Relaxed structures from a DFT study of Ta at the coincidence interface of Mo(110) with Ru(0001)

They can include metastable forms and reference structures, such as a clean host or a free molecule. Learned potentials proposed many of the starting structures, and made any amorphous part.

A periodic cell (Mo89Ru64Ta), relaxed in r2SCAN with the first 31 atoms held:
154
Lattice="-5.4571 -7.7175 0 11.8238 -2.5725 0 -0.0549 -0.0776 21.9907" pbc="T T T"
Ru -0.762 -8.306 18.39
Ru -5.352 -7.652 18.4
Ru 6.519 -7.525 18.443
Ru 1.784 -7.045 18.424
Ru 4.373 -6.079 18.427
Ru -0.421 -5.485 18.424
Ru 6.842 -4.699 18.4
Ru 9.372 -3.754 18.443
Ru 4.514 -3.25 18.439
Ru -0.374 -2.723 18.427
Ru 2.247 -1.646 18.439
Ru 4.053 -8.742 18.524
Ru -2.884 -6.584 18.488
Ru 9.046 -6.485 18.524
Ru 7.026 -2.016 18.488
Ru 2.083 -4.283 18.559
Mo -3.232 -7.916 20.695
Mo 2.267 -7.928 20.73
Mo 4.991 -7.882 20.741
Mo 7.729 -7.918 20.704
Mo -0.415 -7.815 20.73
Mo 1.317 -5.367 20.724
Mo 6.768 -5.431 20.709
Mo -1.415 -5.324 20.73
Mo 4.039 -5.251 20.724
Mo 9.545 -5.314 20.741
Mo 0.518 -2.761 20.724
Mo 5.887 -2.788 20.695
Mo 11.262 -2.821 20.709
Mo 3.181 -2.73 20.727
Mo 8.598 -2.744 20.704
Mo 1.397 -9.118 0.946
Mo 6.85 -9.127 0.949
Mo -2.245 -6.543 0.946
Mo 5.039 -3.969 0.949
Mo 7.756 -3.979 0.949
Mo 4.132 -1.388 0.948
Mo 4.121 -9.125 0.955
Mo 5.942 -6.551 0.962
Mo 0.494 -6.538 0.975
Mo 3.212 -6.537 0.962
Mo 8.666 -6.549 0.953
Mo -0.415 -3.971 0.962
Mo 2.31 -3.964 0.967
Mo 10.487 -3.976 0.961
Mo 1.398 -1.393 0.951
Mo -3.147 -7.833 3.181
Mo -0.419 -7.827 3.177
Mo 2.31 -7.832 3.177
Mo 5.034 -7.833 3.178
Mo 7.764 -7.837 3.178
Mo -1.332 -5.257 3.175
Mo 1.4 -5.254 3.185
Mo 4.13 -5.255 3.178
Mo 6.853 -5.262 3.17
Mo 9.586 -5.262 3.181
Mo 0.492 -2.681 3.181
Mo 3.221 -2.681 3.178
Mo 5.945 -2.685 3.178
Mo 8.672 -2.69 3.175
Mo 11.4 -2.691 3.171
Mo 1.401 -9.118 5.4
Mo 4.13 -9.119 5.399
Mo 6.855 -9.121 5.399
Mo -2.237 -6.547 5.405
Mo 0.492 -6.542 5.404
Mo 3.222 -6.541 5.406
Mo 5.947 -6.548 5.403
Mo 8.676 -6.546 5.399
Mo -0.414 -3.969 5.412
Mo 2.317 -3.969 5.409
Mo 5.041 -3.973 5.404
Mo 7.765 -3.974 5.399
Mo 10.494 -3.976 5.405
Mo 1.4 -1.398 5.402
Mo 4.134 -1.399 5.411
Mo -3.139 -7.828 7.627
Mo -0.407 -7.826 7.608
Mo 2.32 -7.829 7.624
Mo 5.034 -7.832 7.613
Mo 7.773 -7.836 7.619
Mo -1.327 -5.254 7.627
Mo 1.411 -5.254 7.625
Mo 4.138 -5.258 7.633
Mo 6.86 -5.27 7.623
Mo 9.583 -5.264 7.614
Mo 0.492 -2.691 7.633
Mo 3.226 -2.677 7.641
Mo 5.956 -2.69 7.632
Mo 8.67 -2.684 7.619
Mo 11.404 -2.694 7.632
Mo 6.848 -9.112 9.834
Mo 0.476 -6.581 9.822
Mo 5.975 -6.643 9.845
Mo 7.744 -3.987 9.837
Mo 4.23 -1.317 9.847
Mo 1.435 -9.163 9.86
Mo 4.139 -9.079 9.86
Mo -2.289 -6.543 9.864
Mo 3.23 -6.482 9.869
Mo 8.713 -6.522 9.86
Mo -0.364 -3.962 9.87
Mo 2.324 -4.011 9.879
Mo 5.024 -3.992 9.875
Mo 10.375 -3.988 9.85
Ta 1.405 -1.427 9.931
Ru 8.075 -7.755 12.029
Ru 1.152 -5.593 12.041
Ru 8.628 -2.359 12.027
Ru 0.812 -8.309 12.145
Ru -3.882 -7.804 12.141
Ru -1.29 -6.812 12.143
Ru 3.638 -4.584 12.14
Ru 6.165 -3.36 12.102
Ru 3.725 -1.923 12.138
Ru 5.665 -8.871 12.158
Ru 3.368 -7.353 12.164
Ru 5.849 -6 12.185
Ru 8.377 -5.004 12.154
Ru -1.25 -4.074 12.162
Ru 1.273 -2.942 12.155
Ru -0.794 -1.294 12.18
Ru -0.741 -8.268 14.228
Ru 6.555 -7.54 14.245
Ru 1.79 -7.07 14.231
Ru -0.454 -5.477 14.231
Ru 9.336 -3.719 14.243
Ru 4.54 -3.268 14.249
Ru 7.04 -2.064 14.242
Ru 6.369 -10.26 14.267
Ru 4.064 -8.741 14.285
Ru -2.934 -6.579 14.251
Ru 9.035 -6.466 14.285
Ru 4.288 -6.001 14.256
Ru 6.832 -4.795 14.254
Ru 2.05 -4.336 14.275
Ru -0.282 -2.767 14.262
Ru 2.208 -1.623 14.254
Ru 5.644 -8.836 16.344
Ru 0.868 -8.36 16.329
Ru -3.831 -7.88 16.305
Ru 8.136 -7.751 16.321
Ru -1.358 -6.784 16.33
Ru 5.911 -6.088 16.34
Ru 1.14 -5.611 16.296
Ru 8.42 -5.012 16.342
Ru 3.625 -4.559 16.338
Ru 10.92 -3.844 16.343
Ru 6.115 -3.338 16.3
Ru 1.304 -2.921 16.339
Ru 8.61 -2.301 16.321
Ru 3.804 -1.841 16.307
Ru 3.365 -7.287 16.351
Ru -1.183 -4.07 16.35

A periodic cell (Mo89Ru64Ta), relaxed in r2SCAN with the first 31 atoms held:
154
Lattice="-5.4571 -7.7175 0 11.8238 -2.5725 0 -0.0549 -0.0776 21.9907" pbc="T T T"
Ru -0.762 -8.306 18.39
Ru -5.352 -7.652 18.4
Ru 6.519 -7.525 18.443
Ru 1.784 -7.045 18.424
Ru 4.373 -6.079 18.427
Ru -0.421 -5.485 18.424
Ru 6.842 -4.699 18.4
Ru 9.372 -3.754 18.443
Ru 4.514 -3.25 18.439
Ru -0.374 -2.723 18.427
Ru 2.247 -1.646 18.439
Ru 4.053 -8.742 18.524
Ru -2.884 -6.584 18.488
Ru 9.046 -6.485 18.524
Ru 7.026 -2.016 18.488
Ru 2.083 -4.283 18.559
Mo -3.232 -7.916 20.695
Mo 2.267 -7.928 20.73
Mo 4.991 -7.882 20.741
Mo 7.729 -7.918 20.704
Mo -0.415 -7.815 20.73
Mo 1.317 -5.367 20.724
Mo 6.768 -5.431 20.709
Mo -1.415 -5.324 20.73
Mo 4.039 -5.251 20.724
Mo 9.545 -5.314 20.741
Mo 0.518 -2.761 20.724
Mo 5.887 -2.788 20.695
Mo 11.262 -2.821 20.709
Mo 3.181 -2.73 20.727
Mo 8.598 -2.744 20.704
Mo 1.398 -9.115 0.945
Mo 6.85 -9.123 0.949
Mo -2.245 -6.539 0.945
Mo 5.04 -3.965 0.947
Mo 7.756 -3.975 0.949
Mo 1.398 -1.388 0.948
Mo 4.133 -1.385 0.949
Mo 4.121 -9.121 0.955
Mo 0.493 -6.534 0.978
Mo 3.213 -6.533 0.961
Mo 5.942 -6.547 0.962
Mo 8.667 -6.546 0.955
Mo -0.414 -3.967 0.961
Mo 2.31 -3.96 0.967
Mo 10.488 -3.973 0.962
Mo -3.145 -7.826 3.181
Mo -0.417 -7.819 3.176
Mo 2.311 -7.825 3.178
Mo 5.036 -7.826 3.178
Mo 7.765 -7.828 3.175
Mo 6.854 -5.255 3.17
Mo 9.585 -5.254 3.178
Mo -1.331 -5.25 3.177
Mo 1.402 -5.248 3.184
Mo 4.13 -5.248 3.182
Mo 0.494 -2.676 3.183
Mo 3.223 -2.674 3.175
Mo 5.945 -2.677 3.18
Mo 8.673 -2.682 3.175
Mo 11.402 -2.683 3.17
Mo 1.404 -9.108 5.4
Mo 4.131 -9.108 5.398
Mo 6.86 -9.111 5.4
Mo -2.236 -6.534 5.401
Mo 0.495 -6.532 5.402
Mo 3.226 -6.533 5.405
Mo 5.949 -6.537 5.403
Mo 8.679 -6.536 5.398
Mo -0.415 -3.957 5.405
Mo 2.315 -3.959 5.417
Mo 5.042 -3.961 5.404
Mo 7.766 -3.963 5.399
Mo 10.496 -3.966 5.404
Mo 1.403 -1.388 5.404
Mo 4.133 -1.387 5.415
Mo -3.146 -7.82 7.634
Mo -0.412 -7.818 7.603
Mo 2.322 -7.813 7.63
Mo 5.044 -7.824 7.613
Mo 7.774 -7.823 7.617
Mo 6.862 -5.255 7.623
Mo -1.32 -5.239 7.631
Mo 1.419 -5.226 7.611
Mo 4.142 -5.242 7.638
Mo 9.586 -5.247 7.611
Mo 0.498 -2.666 7.639
Mo 3.231 -2.663 7.637
Mo 5.954 -2.675 7.635
Mo 8.676 -2.674 7.618
Mo 11.403 -2.678 7.625
Mo 6.858 -9.13 9.835
Mo 5.986 -6.63 9.845
Mo 7.751 -3.973 9.835
Mo 10.401 -3.964 9.846
Mo 1.434 -9.178 9.861
Mo 4.142 -9.064 9.859
Ta 0.477 -6.563 9.86
Mo -2.309 -6.532 9.859
Mo 3.271 -6.464 9.869
Mo 8.716 -6.508 9.859
Mo 2.314 -3.965 9.894
Mo 5.026 -3.971 9.879
Mo -0.367 -3.896 9.866
Mo 1.405 -1.41 9.884
Mo 4.188 -1.308 9.853
Ru 8.076 -7.762 12.025
Ru 8.628 -2.363 12.026
Ru 5.661 -8.877 12.15
Ru -3.885 -7.834 12.111
Ru 1.163 -5.575 12.077
Ru 3.644 -4.586 12.136
Ru 6.173 -3.371 12.108
Ru 1.27 -2.911 12.134
Ru 0.809 -8.329 12.152
Ru 3.361 -7.358 12.163
Ru -1.309 -6.828 12.15
Ru 5.842 -6.011 12.188
Ru 8.375 -5.011 12.151
Ru -1.248 -4.096 12.16
Ru 3.738 -1.929 12.154
Ru -0.805 -1.306 12.19
Ru -0.74 -8.272 14.236
Ru 6.555 -7.547 14.241
Ru 1.79 -7.077 14.235
Ru -2.942 -6.586 14.245
Ru -0.458 -5.486 14.235
Ru 9.334 -3.724 14.242
Ru 7.042 -2.07 14.245
Ru 6.374 -10.265 14.257
Ru 4.066 -8.745 14.282
Ru 9.036 -6.471 14.281
Ru 4.287 -6.005 14.259
Ru 6.832 -4.803 14.255
Ru 2.047 -4.332 14.274
Ru 4.543 -3.277 14.254
Ru -0.277 -2.776 14.26
Ru 2.205 -1.625 14.254
Ru 5.645 -8.84 16.342
Ru 0.868 -8.363 16.331
Ru -3.833 -7.881 16.304
Ru 8.136 -7.755 16.319
Ru 3.365 -7.29 16.35
Ru -1.362 -6.787 16.331
Ru 5.911 -6.092 16.34
Ru 1.14 -5.612 16.297
Ru 8.42 -5.016 16.342
Ru 3.624 -4.562 16.339
Ru -1.183 -4.074 16.349
Ru 10.92 -3.846 16.34
Ru 6.117 -3.342 16.302
Ru 1.304 -2.922 16.338
Ru 8.611 -2.304 16.32
Ru 3.805 -1.843 16.309

A periodic cell (Mo89Ru64Ta), relaxed in r2SCAN with the first 31 atoms held:
154
Lattice="-5.4571 -7.7175 0 11.8238 -2.5725 0 -0.0549 -0.0776 21.9907" pbc="T T T"
Ru -0.762 -8.306 18.39
Ru -5.352 -7.652 18.4
Ru 6.519 -7.525 18.443
Ru 1.784 -7.045 18.424
Ru 4.373 -6.079 18.427
Ru -0.421 -5.485 18.424
Ru 6.842 -4.699 18.4
Ru 9.372 -3.754 18.443
Ru 4.514 -3.25 18.439
Ru -0.374 -2.723 18.427
Ru 2.247 -1.646 18.439
Ru 4.053 -8.742 18.524
Ru -2.884 -6.584 18.488
Ru 9.046 -6.485 18.524
Ru 7.026 -2.016 18.488
Ru 2.083 -4.283 18.559
Mo -3.232 -7.916 20.695
Mo 2.267 -7.928 20.73
Mo 4.991 -7.882 20.741
Mo 7.729 -7.918 20.704
Mo -0.415 -7.815 20.73
Mo 1.317 -5.367 20.724
Mo 6.768 -5.431 20.709
Mo -1.415 -5.324 20.73
Mo 4.039 -5.251 20.724
Mo 9.545 -5.314 20.741
Mo 0.518 -2.761 20.724
Mo 5.887 -2.788 20.695
Mo 11.262 -2.821 20.709
Mo 3.181 -2.73 20.727
Mo 8.598 -2.744 20.704
Mo 1.399 -9.114 0.945
Mo 6.851 -9.122 0.949
Mo -2.244 -6.539 0.945
Mo 5.04 -3.964 0.948
Mo 7.757 -3.975 0.949
Mo 1.4 -1.388 0.949
Mo 4.134 -1.383 0.95
Mo 4.122 -9.119 0.955
Mo 0.495 -6.532 0.977
Mo 3.214 -6.532 0.96
Mo 5.943 -6.546 0.962
Mo 8.668 -6.545 0.955
Mo -0.414 -3.966 0.96
Mo 2.312 -3.959 0.967
Mo 10.488 -3.972 0.962
Mo -3.145 -7.824 3.179
Mo -0.416 -7.819 3.175
Mo 2.311 -7.823 3.179
Mo 5.037 -7.823 3.178
Mo 7.766 -7.827 3.175
Mo 6.855 -5.253 3.169
Mo 9.587 -5.253 3.178
Mo -1.328 -5.249 3.179
Mo 1.403 -5.247 3.181
Mo 4.132 -5.246 3.18
Mo 0.495 -2.674 3.181
Mo 3.224 -2.672 3.178
Mo 5.947 -2.677 3.178
Mo 8.674 -2.68 3.175
Mo 11.403 -2.681 3.169
Mo 1.406 -9.106 5.401
Mo 4.133 -9.106 5.396
Mo 6.861 -9.109 5.401
Mo -2.234 -6.531 5.4
Mo 0.497 -6.529 5.407
Mo 3.225 -6.527 5.407
Mo 5.951 -6.534 5.403
Mo 8.68 -6.533 5.396
Mo -0.408 -3.957 5.408
Mo 2.32 -3.952 5.415
Mo 5.048 -3.961 5.401
Mo 7.768 -3.961 5.4
Mo 10.499 -3.964 5.403
Mo 1.401 -1.382 5.401
Mo 4.137 -1.383 5.408
Mo -3.138 -7.821 7.637
Mo -0.405 -7.804 7.606
Mo 2.33 -7.813 7.624
Mo 5.041 -7.817 7.615
Mo 7.775 -7.82 7.616
Mo 6.867 -5.255 7.621
Mo -1.322 -5.232 7.625
Mo 1.416 -5.233 7.627
Mo 4.14 -5.242 7.636
Mo 9.592 -5.247 7.614
Mo 0.499 -2.667 7.639
Mo 3.229 -2.668 7.623
Mo 5.953 -2.67 7.638
Mo 8.682 -2.673 7.616
Mo 11.4 -2.673 7.623
Mo 6.863 -9.124 9.832
Mo 5.979 -6.629 9.847
Mo 0.489 -6.546 9.822
Mo 7.757 -3.967 9.833
Mo 10.405 -3.969 9.85
Mo 1.475 -9.142 9.859
Mo 4.145 -9.063 9.858
Mo -2.289 -6.482 9.86
Mo 3.239 -6.461 9.873
Mo 8.716 -6.504 9.858
Mo 5.037 -3.993 9.871
Mo -0.354 -3.926 9.869
Mo 2.326 -3.948 9.895
Mo 1.383 -1.406 9.876
Ta 4.207 -1.286 9.894
Ru 8.07 -7.76 12.027
Ru 1.15 -5.595 12.041
Ru 8.631 -2.367 12.029
Ru 5.664 -8.877 12.15
Ru 0.804 -8.317 12.143
Ru -3.88 -7.838 12.102
Ru -1.296 -6.83 12.143
Ru 3.643 -4.599 12.14
Ru 6.167 -3.365 12.097
Ru 1.257 -2.917 12.139
Ru 3.362 -7.361 12.162
Ru 5.845 -6.01 12.191
Ru 8.375 -5.008 12.152
Ru -1.252 -4.094 12.157
Ru 3.72 -1.954 12.204
Ru -0.808 -1.304 12.195
Ru -0.739 -8.271 14.243
Ru 6.556 -7.548 14.242
Ru 1.787 -7.074 14.231
Ru -2.941 -6.588 14.239
Ru -0.455 -5.488 14.23
Ru 9.332 -3.725 14.244
Ru 7.04 -2.07 14.239
Ru 6.376 -10.265 14.257
Ru 4.065 -8.747 14.282
Ru 9.034 -6.472 14.281
Ru 4.285 -6.01 14.261
Ru 6.832 -4.8 14.254
Ru 2.045 -4.335 14.271
Ru 4.553 -3.289 14.261
Ru -0.281 -2.779 14.262
Ru 2.189 -1.62 14.262
Ru 5.645 -8.84 16.341
Ru 0.869 -8.364 16.331
Ru -3.834 -7.878 16.307
Ru 8.136 -7.756 16.319
Ru -1.363 -6.786 16.33
Ru 5.912 -6.093 16.341
Ru 1.139 -5.614 16.295
Ru 8.42 -5.016 16.342
Ru 3.622 -4.566 16.341
Ru 10.92 -3.846 16.341
Ru 6.121 -3.342 16.305
Ru 1.301 -2.925 16.341
Ru 8.61 -2.304 16.32
Ru 3.803 -1.846 16.308
Ru 3.364 -7.292 16.351
Ru -1.185 -4.075 16.35

A periodic cell (Mo89Ru64Ta), relaxed in r2SCAN with the first 31 atoms held:
154
Lattice="-5.4571 -7.7175 0 11.8238 -2.5725 0 -0.0549 -0.0776 21.9907" pbc="T T T"
Ru -0.762 -8.306 18.39
Ru -5.352 -7.652 18.4
Ru 6.519 -7.525 18.443
Ru 1.784 -7.045 18.424
Ru 4.373 -6.079 18.427
Ru -0.421 -5.485 18.424
Ru 6.842 -4.699 18.4
Ru 9.372 -3.754 18.443
Ru 4.514 -3.25 18.439
Ru -0.374 -2.723 18.427
Ru 2.247 -1.646 18.439
Ru 4.053 -8.742 18.524
Ru -2.884 -6.584 18.488
Ru 9.046 -6.485 18.524
Ru 7.026 -2.016 18.488
Ru 2.083 -4.283 18.559
Mo -3.232 -7.916 20.695
Mo 2.267 -7.928 20.73
Mo 4.991 -7.882 20.741
Mo 7.729 -7.918 20.704
Mo -0.415 -7.815 20.73
Mo 1.317 -5.367 20.724
Mo 6.768 -5.431 20.709
Mo -1.415 -5.324 20.73
Mo 4.039 -5.251 20.724
Mo 9.545 -5.314 20.741
Mo 0.518 -2.761 20.724
Mo 5.887 -2.788 20.695
Mo 11.262 -2.821 20.709
Mo 3.181 -2.73 20.727
Mo 8.598 -2.744 20.704
Mo 1.393 -9.118 0.946
Mo 6.844 -9.126 0.95
Mo -2.251 -6.543 0.945
Mo 5.034 -3.968 0.949
Mo 7.75 -3.979 0.949
Mo 1.393 -1.392 0.948
Mo 4.127 -1.387 0.949
Mo 4.116 -9.124 0.953
Mo 5.937 -6.55 0.961
Mo 0.487 -6.536 0.976
Mo 3.208 -6.536 0.962
Mo 8.661 -6.549 0.956
Mo -0.421 -3.97 0.961
Mo 2.304 -3.963 0.967
Mo 10.481 -3.976 0.962
Mo -3.158 -7.831 3.182
Mo -0.428 -7.827 3.174
Mo 2.3 -7.831 3.177
Mo 5.026 -7.832 3.18
Mo 7.753 -7.834 3.177
Mo -1.342 -5.256 3.177
Mo 1.39 -5.255 3.183
Mo 4.12 -5.255 3.179
Mo 6.842 -5.261 3.171
Mo 9.574 -5.261 3.18
Mo 0.48 -2.681 3.182
Mo 3.211 -2.681 3.177
Mo 5.934 -2.685 3.178
Mo 8.662 -2.69 3.177
Mo 11.39 -2.69 3.168
Mo 1.386 -9.117 5.398
Mo 4.115 -9.118 5.398
Mo 6.844 -9.119 5.406
Mo -2.248 -6.546 5.398
Mo 0.477 -6.541 5.403
Mo 3.206 -6.539 5.405
Mo 5.929 -6.544 5.403
Mo 8.661 -6.545 5.398
Mo -0.428 -3.97 5.408
Mo 2.299 -3.966 5.409
Mo 5.026 -3.971 5.404
Mo 7.747 -3.973 5.4
Mo 10.48 -3.976 5.409
Mo 1.384 -1.397 5.404
Mo 4.118 -1.396 5.41
Mo -3.162 -7.836 7.633
Mo -0.428 -7.827 7.605
Mo 2.3 -7.83 7.622
Mo 5.013 -7.835 7.611
Mo 7.747 -7.846 7.608
Mo -1.35 -5.25 7.631
Mo 1.394 -5.251 7.624
Mo 4.11 -5.251 7.635
Mo 6.84 -5.27 7.631
Mo 9.57 -5.257 7.612
Mo 0.482 -2.682 7.641
Mo 3.208 -2.676 7.637
Mo 5.928 -2.683 7.631
Mo 8.651 -2.683 7.618
Mo 11.38 -2.693 7.628
Mo 6.842 -9.134 9.839
Mo 0.453 -6.575 9.821
Mo 5.9 -6.647 9.841
Mo 7.719 -3.95 9.832
Mo 4.175 -1.308 9.846
Mo 1.407 -9.165 9.859
Mo 4.115 -9.08 9.859
Mo -2.293 -6.575 9.853
Mo 3.195 -6.486 9.864
Ta 8.688 -6.526 9.906
Mo 2.298 -3.971 9.887
Mo 5.002 -3.983 9.878
Mo 10.382 -3.972 9.854
Mo -0.351 -3.948 9.866
Mo 1.379 -1.424 9.881
Ru 1.162 -5.594 12.034
Ru 8.63 -2.36 12.031
Ru 5.664 -8.873 12.149
Ru 0.821 -8.304 12.143
Ru -3.869 -7.841 12.104
Ru 8.086 -7.787 12.068
Ru -1.289 -6.82 12.148
Ru 3.655 -4.591 12.13
Ru 6.178 -3.368 12.109
Ru 1.278 -2.912 12.138
Ru 3.396 -7.344 12.163
Ru 5.878 -6.004 12.183
Ru 8.396 -4.984 12.172
Ru -1.233 -4.077 12.163
Ru 3.748 -1.925 12.154
Ru -0.797 -1.301 12.191
Ru -0.73 -8.269 14.229
Ru 6.558 -7.543 14.249
Ru 1.804 -7.07 14.227
Ru -0.446 -5.484 14.232
Ru 7.046 -2.065 14.243
Ru 6.383 -10.261 14.257
Ru 4.071 -8.741 14.287
Ru -2.928 -6.59 14.25
Ru 9.046 -6.47 14.282
Ru 4.303 -5.999 14.254
Ru 6.837 -4.796 14.264
Ru 2.052 -4.334 14.265
Ru 9.345 -3.715 14.253
Ru 4.548 -3.274 14.252
Ru -0.268 -2.772 14.263
Ru 2.213 -1.624 14.253
Ru 5.648 -8.839 16.344
Ru 0.873 -8.359 16.33
Ru -3.828 -7.882 16.305
Ru 8.141 -7.755 16.32
Ru 3.369 -7.286 16.349
Ru -1.355 -6.785 16.33
Ru 5.916 -6.09 16.341
Ru 1.146 -5.612 16.293
Ru 8.425 -5.015 16.343
Ru 3.626 -4.56 16.336
Ru -1.178 -4.073 16.35
Ru 6.119 -3.338 16.303
Ru 1.31 -2.923 16.338
Ru 8.613 -2.299 16.323
Ru 3.81 -1.842 16.309
Ru -0.897 -1.272 16.341

A periodic cell (Mo89Ru64Ta), relaxed in r2SCAN with the first 31 atoms held:
154
Lattice="-5.4571 -7.7175 0 11.8238 -2.5725 0 -0.0549 -0.0776 21.9907" pbc="T T T"
Ru -0.762 -8.306 18.39
Ru -5.352 -7.652 18.4
Ru 6.519 -7.525 18.443
Ru 1.784 -7.045 18.424
Ru 4.373 -6.079 18.427
Ru -0.421 -5.485 18.424
Ru 6.842 -4.699 18.4
Ru 9.372 -3.754 18.443
Ru 4.514 -3.25 18.439
Ru -0.374 -2.723 18.427
Ru 2.247 -1.646 18.439
Ru 4.053 -8.742 18.524
Ru -2.884 -6.584 18.488
Ru 9.046 -6.485 18.524
Ru 7.026 -2.016 18.488
Ru 2.083 -4.283 18.559
Mo -3.232 -7.916 20.695
Mo 2.267 -7.928 20.73
Mo 4.991 -7.882 20.741
Mo 7.729 -7.918 20.704
Mo -0.415 -7.815 20.73
Mo 1.317 -5.367 20.724
Mo 6.768 -5.431 20.709
Mo -1.415 -5.324 20.73
Mo 4.039 -5.251 20.724
Mo 9.545 -5.314 20.741
Mo 0.518 -2.761 20.724
Mo 5.887 -2.788 20.695
Mo 11.262 -2.821 20.709
Mo 3.181 -2.73 20.727
Mo 8.598 -2.744 20.704
Mo 1.391 -9.122 0.945
Mo 6.842 -9.131 0.949
Mo -2.252 -6.547 0.943
Mo 5.032 -3.973 0.949
Mo 7.748 -3.983 0.949
Mo 1.39 -1.396 0.95
Mo 4.124 -1.392 0.949
Mo 4.114 -9.129 0.955
Mo 5.934 -6.554 0.959
Mo 8.659 -6.553 0.955
Mo 0.485 -6.541 0.976
Mo 3.206 -6.541 0.962
Mo -0.423 -3.975 0.961
Mo 2.302 -3.968 0.967
Mo 10.479 -3.98 0.962
Mo -3.163 -7.84 3.181
Mo -0.432 -7.835 3.174
Mo 2.295 -7.84 3.176
Mo 5.022 -7.841 3.18
Mo 7.749 -7.843 3.172
Mo -1.347 -5.264 3.178
Mo 1.387 -5.263 3.182
Mo 4.116 -5.263 3.178
Mo 6.84 -5.27 3.172
Mo 9.571 -5.268 3.179
Mo 0.478 -2.69 3.18
Mo 3.207 -2.69 3.176
Mo 5.93 -2.693 3.178
Mo 8.657 -2.697 3.175
Mo 11.386 -2.699 3.171
Mo 1.381 -9.13 5.401
Mo 4.106 -9.13 5.396
Mo 6.835 -9.136 5.406
Mo -2.259 -6.557 5.4
Mo 0.472 -6.554 5.4
Mo 3.201 -6.553 5.404
Mo 5.926 -6.56 5.404
Mo 8.656 -6.557 5.401
Mo -0.432 -3.983 5.406
Mo 2.294 -3.979 5.41
Mo 5.02 -3.984 5.402
Mo 7.742 -3.984 5.401
Mo 10.474 -3.989 5.403
Mo 1.382 -1.412 5.401
Mo 4.111 -1.408 5.409
Mo -3.169 -7.85 7.634
Mo 7.744 -7.855 7.621
Mo -0.44 -7.841 7.607
Mo 2.29 -7.844 7.62
Mo 5.008 -7.847 7.612
Mo -1.352 -5.274 7.62
Mo 1.389 -5.269 7.619
Mo 4.108 -5.271 7.638
Mo 6.827 -5.286 7.623
Mo 9.556 -5.288 7.608
Mo 0.469 -2.698 7.644
Mo 3.204 -2.693 7.637
Mo 5.919 -2.698 7.63
Mo 8.649 -2.706 7.627
Mo 11.376 -2.703 7.619
Mo 6.825 -9.161 9.839
Mo 0.447 -6.596 9.814
Mo 7.666 -4.014 9.84
Mo 4.165 -1.321 9.848
Mo 1.393 -9.186 9.858
Mo 4.094 -9.07 9.855
Mo 5.929 -6.671 9.851
Mo -2.319 -6.563 9.86
Mo 8.677 -6.552 9.855
Mo 3.192 -6.499 9.867
Mo -0.378 -4.018 9.858
Mo 2.286 -3.989 9.885
Mo 4.994 -4.001 9.875
Ta 10.359 -4.026 9.897
Mo 1.381 -1.441 9.883
Ru 8.085 -7.762 12.032
Ru 1.164 -5.594 12.031
Ru 8.636 -2.36 12.024
Ru 0.823 -8.3 12.14
Ru -3.866 -7.83 12.111
Ru -1.279 -6.811 12.136
Ru 3.652 -4.585 12.131
Ru 6.169 -3.357 12.113
Ru 1.278 -2.913 12.139
Ru 5.668 -8.865 12.152
Ru 3.394 -7.339 12.171
Ru 5.872 -5.989 12.183
Ru 8.4 -4.999 12.154
Ru -1.249 -4.045 12.152
Ru 3.753 -1.919 12.16
Ru -0.768 -1.283 12.244
Ru -0.729 -8.262 14.226
Ru 6.564 -7.538 14.243
Ru 1.802 -7.066 14.227
Ru -2.929 -6.58 14.244
Ru -0.45 -5.471 14.222
Ru 7.049 -2.062 14.243
Ru 6.389 -10.24 14.27
Ru 4.071 -8.74 14.284
Ru 9.043 -6.467 14.285
Ru 4.302 -5.995 14.255
Ru 6.845 -4.79 14.259
Ru 2.052 -4.332 14.265
Ru 9.335 -3.714 14.255
Ru 4.547 -3.271 14.254
Ru -0.266 -2.779 14.271
Ru 2.216 -1.62 14.254
Ru 5.648 -8.832 16.345
Ru 0.873 -8.357 16.328
Ru -3.824 -7.877 16.305
Ru 8.141 -7.752 16.321
Ru 3.37 -7.284 16.35
Ru -1.353 -6.781 16.328
Ru 5.917 -6.086 16.34
Ru 1.144 -5.609 16.291
Ru 8.425 -5.013 16.345
Ru 3.626 -4.558 16.337
Ru 6.12 -3.336 16.302
Ru 1.313 -2.922 16.339
Ru 8.614 -2.297 16.325
Ru 3.811 -1.838 16.309
Ru -0.896 -1.268 16.341
Ru -1.18 -4.073 16.353
